Relaxed structures: SrFBr

In SrFBr, every Br atom was replaced by Cl or I. Each began in the structure of SrFBr, and the atoms and the lattice relaxed within its symmetry.

SrFBr (P63/mmc), relaxed in PBEsol (Quantum ESPRESSO):
{"group": "P6_3/mmc", "cell": {"a": 4.146, "c": 8.951}, "sites": [["Br", "2a", 0, 0, 0], ["F", "2c", "1/3", "2/3", 0.25], ["Sr", "2d", "1/3", "2/3", 0.75]]}

SrFBr (P63/mmc), relaxed in PBE (VASP):
{"group": "P6_3/mmc", "cell": {"a": 4.225, "c": 9.209}, "sites": [["Br", "2a", 0, 0, 0], ["F", "2c", "1/3", "2/3", 0.25], ["Sr", "2d", "1/3", "2/3", 0.75]]}

SrFBr (P63/mmc), relaxed in revPBE (SIESTA):
{"group": "P6_3/mmc", "cell": {"a": 4.275, "c": 9.393}, "sites": [["Br", "2a", 0, 0, 0], ["F", "2c", "1/3", "2/3", 0.25], ["Sr", "2d", "1/3", "2/3", 0.75]]}

SrFCl (P63/mmc), relaxed in PBEsol (Quantum ESPRESSO):
{"group": "P6_3/mmc", "cell": {"a": 4.119, "c": 8.237}, "sites": [["Cl", "2a", 0, 0, 0], ["F", "2c", "1/3", "2/3", 0.25], ["Sr", "2d", "1/3", "2/3", 0.75]]}

SrFCl (P63/mmc), relaxed in revPBE (SIESTA):
{"group": "P6_3/mmc", "cell": {"a": 4.244, "c": 8.659}, "sites": [["Cl", "2a", 0, 0, 0], ["F", "2c", "1/3", "2/3", 0.25], ["Sr", "2d", "1/3", "2/3", 0.75]]}

SrFI (P63/mmc), relaxed in PBE (VASP):
{"group": "P6_3/mmc", "cell": {"a": 4.289, "c": 10.18}, "sites": [["F", "2c", "1/3", "2/3", 0.25], ["I", "2a", 0, 0, 0], ["Sr", "2d", "1/3", "2/3", 0.75]]}

SrFI (P63/mmc), relaxed in revPBE (SIESTA):
{"group": "P6_3/mmc", "cell": {"a": 4.339, "c": 10.377}, "sites": [["F", "2c", "1/3", "2/3", 0.25], ["I", "2a", 0, 0, 0], ["Sr", "2d", "1/3", "2/3", 0.75]]}

SrFCl (P63/mmc), held on the lattice of SrFBr, relaxed in PBEsol (Quantum ESPRESSO):
{"group": "P6_3/mmc", "cell": {"a": 4.146, "c": 8.951}, "sites": [["Cl", "2a", 0, 0, 0], ["F", "2c", "1/3", "2/3", 0.25], ["Sr", "2d", "1/3", "2/3", 0.75]]}

SrFCl (P63/mmc), held on the lattice of SrFBr, relaxed in revPBE (SIESTA):
{"group": "P6_3/mmc", "cell": {"a": 4.275, "c": 9.394}, "sites": [["Cl", "2a", 0, 0, 0], ["F", "2c", "1/3", "2/3", 0.25], ["Sr", "2d", "1/3", "2/3", 0.75]]}
